Relaxed surfaces of Zn4Rh7P6 (Im-3m)

Miller indices refer to the conventional cell with roughly a = 7.7 Å. A slab's termination, or an adsorbate's site, needn't be the most stable one. Unless it was free, the lattice is the bulk crystal's, which may come from another functional.

A (211) slab with C added as an adsorbate (1 C, 18 P, 21 Rh and 12 Zn atoms), relaxed in RPBE with the first 33 atoms held:
52
Lattice="6.8267 0 0 0 11.148 0 0 0 23.9944" pbc="T T F"
Zn 3.365 3.127 6.055
P 3.914 5.722 6.338
P 5.974 1.808 6.71
P 5.98 9.291 6.727
Rh 5.684 4.105 6.899
Rh 5.808 6.974 6.991
Zn 1.222 5.508 7.075
Rh 1.239 2.584 7.402
Zn 0.998 11.122 7.421
Rh 1.183 8.525 7.549
Rh 4.698 11.13 7.746
Rh 3.373 4.212 8.436
Rh 3.397 6.943 8.352
P 3.121 1.699 8.532
P 3.16 9.373 8.479
P 5.401 5.53 8.755
Zn 5.65 2.712 9.167
Zn 5.649 8.431 9.174
P 6.003 11.134 9.645
P 1.422 3.793 9.668
P 1.453 7.322 9.657
Rh 1.118 1.406 9.911
Rh 1.178 9.749 9.98
Rh 3.413 2.709 10.747
Rh 0 5.558 10.747
Zn 3.413 5.586 10.747
Rh 3.413 8.343 10.747
Zn 3.413 11.113 10.747
Rh 5.649 9.749 11.514
Rh 5.709 1.406 11.584
P 5.405 3.793 11.827
P 5.374 7.322 11.838
P 0.824 11.134 11.849
Zn 1.162 2.721 12.328
Zn 1.16 8.417 12.334
P 1.413 5.54 12.807
P 3.688 1.678 12.928
P 3.66 9.344 13.015
Rh 3.452 4.187 13.12
Rh 3.399 6.937 13.115
Rh 2.119 11.11 13.761
Rh 5.649 8.495 13.94
Zn 5.754 11.075 14.047
Rh 5.547 2.502 14.125
Rh 1.114 4.047 14.642
C 3.823 5.618 14.612
Rh 1.077 6.988 14.606
P 0.811 1.739 14.812
Zn 5.793 5.516 14.773
P 0.829 9.295 14.793
Zn 3.3 2.75 15.38
P 2.497 5.59 15.785

A (211) slab with C added as an adsorbate (1 C, 18 P, 21 Rh and 12 Zn atoms), relaxed in RPBE with the first 33 atoms held:
52
Lattice="6.8267 0 0 0 11.148 0 0 0 23.9944" pbc="T T F"
Zn 3.365 3.127 6.055
P 3.914 5.722 6.338
P 5.974 1.808 6.71
P 5.98 9.291 6.727
Rh 5.684 4.105 6.899
Rh 5.808 6.974 6.991
Zn 1.222 5.508 7.075
Rh 1.239 2.584 7.402
Zn 0.998 11.122 7.421
Rh 1.183 8.525 7.549
Rh 4.698 11.13 7.746
Rh 3.373 4.212 8.436
Rh 3.397 6.943 8.352
P 3.121 1.699 8.532
P 3.16 9.373 8.479
P 5.401 5.53 8.755
Zn 5.65 2.712 9.167
Zn 5.649 8.431 9.174
P 6.003 11.134 9.645
P 1.422 3.793 9.668
P 1.453 7.322 9.657
Rh 1.118 1.406 9.911
Rh 1.178 9.749 9.98
Rh 3.413 2.709 10.747
Rh 0 5.558 10.747
Zn 3.413 5.586 10.747
Rh 3.413 8.343 10.747
Zn 3.413 11.113 10.747
Rh 5.649 9.749 11.514
Rh 5.709 1.406 11.584
P 5.405 3.793 11.827
P 5.374 7.322 11.838
P 0.824 11.134 11.849
Zn 1.133 2.717 12.332
Zn 1.179 8.399 12.321
P 1.417 5.512 12.733
P 3.686 1.688 12.961
Rh 3.378 4.185 13.042
P 3.695 9.334 13.007
Rh 3.459 6.923 13.147
Rh 2.222 11.028 13.79
Zn 5.896 0.041 14.002
Rh 5.683 8.524 13.959
Rh 5.543 2.689 14.095
Zn 5.588 5.558 14.421
Rh 1.053 6.896 14.535
Rh 1.115 3.994 14.644
P 0.901 9.222 14.77
C 0.241 2.24 15.147
P 2.971 5.646 15.129
Zn 3.547 3.177 15.548
P 1.712 1.471 15.608

A (211) slab (18 P, 21 Rh and 12 Zn atoms), relaxed in RPBE with the first 33 atoms held:
51
Lattice="6.8267 0 0 0 11.148 0 0 0 23.9944" pbc="T T F"
Zn 3.365 3.127 6.055
P 3.914 5.722 6.338
P 5.974 1.808 6.71
P 5.98 9.291 6.727
Rh 5.684 4.105 6.899
Rh 5.808 6.974 6.991
Zn 1.222 5.508 7.075
Rh 1.239 2.584 7.402
Zn 0.998 11.122 7.421
Rh 1.183 8.525 7.549
Rh 4.698 11.13 7.746
Rh 3.373 4.212 8.436
Rh 3.397 6.943 8.352
P 3.121 1.699 8.532
P 3.16 9.373 8.479
P 5.401 5.53 8.755
Zn 5.65 2.712 9.167
Zn 5.649 8.431 9.174
P 6.003 11.134 9.645
P 1.422 3.793 9.668
P 1.453 7.322 9.657
Rh 1.118 1.406 9.911
Rh 1.178 9.749 9.98
Rh 3.413 2.709 10.747
Rh 0 5.558 10.747
Zn 3.413 5.586 10.747
Rh 3.413 8.343 10.747
Zn 3.413 11.113 10.747
Rh 5.649 9.749 11.514
Rh 5.709 1.406 11.584
P 5.405 3.793 11.827
P 5.374 7.322 11.838
P 0.824 11.134 11.849
Zn 1.174 2.714 12.326
Zn 1.177 8.432 12.318
P 1.425 5.53 12.733
P 3.708 1.694 12.954
P 3.662 9.37 13.012
Rh 3.455 4.211 13.068
Rh 3.428 6.938 13.141
Rh 2.129 11.13 13.749
Rh 5.635 8.526 13.946
Rh 5.58 2.573 14.102
Zn 5.82 11.117 14.087
Zn 5.596 5.498 14.401
Rh 1.011 6.975 14.491
Rh 1.131 4.111 14.586
P 0.847 1.806 14.788
P 0.842 9.291 14.765
P 2.903 5.715 15.145
Zn 3.394 3.022 15.407

A (211) slab with CH3 added as an adsorbate (1 C, 3 H, 18 P, 21 Rh and 12 Zn atoms), relaxed in RPBE with the first 33 atoms held:
55
Lattice="6.8267 0 0 0 11.148 0 0 0 23.9944" pbc="T T F"
Zn 3.365 3.127 6.055
P 3.914 5.722 6.338
P 5.974 1.808 6.71
P 5.98 9.291 6.727
Rh 5.684 4.105 6.899
Rh 5.808 6.974 6.991
Zn 1.222 5.508 7.075
Rh 1.239 2.584 7.402
Zn 0.998 11.122 7.421
Rh 1.183 8.525 7.549
Rh 4.698 11.13 7.746
Rh 3.373 4.212 8.436
Rh 3.397 6.943 8.352
P 3.121 1.699 8.532
P 3.16 9.373 8.479
P 5.401 5.53 8.755
Zn 5.65 2.712 9.167
Zn 5.649 8.431 9.174
P 6.003 11.134 9.645
P 1.422 3.793 9.668
P 1.453 7.322 9.657
Rh 1.118 1.406 9.911
Rh 1.178 9.749 9.98
Rh 3.413 2.709 10.747
Rh 0 5.558 10.747
Zn 3.413 5.586 10.747
Rh 3.413 8.343 10.747
Zn 3.413 11.113 10.747
Rh 5.649 9.749 11.514
Rh 5.709 1.406 11.584
P 5.405 3.793 11.827
P 5.374 7.322 11.838
P 0.824 11.134 11.849
Zn 1.136 2.763 12.338
Zn 1.174 8.414 12.318
P 1.422 5.51 12.747
P 3.698 1.714 12.984
Rh 3.432 4.205 13.047
P 3.654 9.378 12.991
Rh 3.424 6.944 13.142
Rh 2.119 11.1 13.77
Zn 5.851 0 14.021
Rh 5.618 8.537 13.956
Rh 5.613 2.624 14.067
Zn 5.624 5.456 14.45
Rh 1.003 6.954 14.499
Rh 1.163 4.061 14.65
P 0.836 9.264 14.766
P 0.793 1.723 15.017
P 2.895 5.726 15.137
Zn 3.595 3.22 15.486
C 0.776 1.263 16.843
H 0.223 0.327 17
H 1.805 1.125 17.206
H 0.296 2.069 17.412

A (211) slab with CH3 added as an adsorbate (1 C, 3 H, 18 P, 21 Rh and 12 Zn atoms), relaxed in RPBE with the first 33 atoms held:
55
Lattice="6.8267 0 0 0 11.148 0 0 0 23.9944" pbc="T T F"
Zn 3.365 3.127 6.055
P 3.914 5.722 6.338
P 5.974 1.808 6.71
P 5.98 9.291 6.727
Rh 5.684 4.105 6.899
Rh 5.808 6.974 6.991
Zn 1.222 5.508 7.075
Rh 1.239 2.584 7.402
Zn 0.998 11.122 7.421
Rh 1.183 8.525 7.549
Rh 4.698 11.13 7.746
Rh 3.373 4.212 8.436
Rh 3.397 6.943 8.352
P 3.121 1.699 8.532
P 3.16 9.373 8.479
P 5.401 5.53 8.755
Zn 5.65 2.712 9.167
Zn 5.649 8.431 9.174
P 6.003 11.134 9.645
P 1.422 3.793 9.668
P 1.453 7.322 9.657
Rh 1.118 1.406 9.911
Rh 1.178 9.749 9.98
Rh 3.413 2.709 10.747
Rh 0 5.558 10.747
Zn 3.413 5.586 10.747
Rh 3.413 8.343 10.747
Zn 3.413 11.113 10.747
Rh 5.649 9.749 11.514
Rh 5.709 1.406 11.584
P 5.405 3.793 11.827
P 5.374 7.322 11.838
P 0.824 11.134 11.849
Zn 1.218 2.684 12.329
Zn 1.189 8.438 12.33
P 1.426 5.548 12.74
P 3.705 1.722 12.996
P 3.68 9.367 13.009
Rh 3.475 4.172 13.136
Rh 3.433 6.924 13.116
Rh 2.14 11.128 13.738
Rh 5.654 8.514 13.941
Rh 5.649 2.607 14.021
Zn 5.878 11.125 14.049
Zn 5.625 5.558 14.418
Rh 1.114 4.118 14.544
Rh 1.048 6.983 14.513
P 0.867 1.817 14.78
P 0.854 9.293 14.771
P 2.948 5.683 15.125
Zn 3.508 3.233 15.681
H 3.855 1.312 17.367
C 3.918 2.405 17.44
H 4.925 2.692 17.766
H 3.177 2.768 18.166
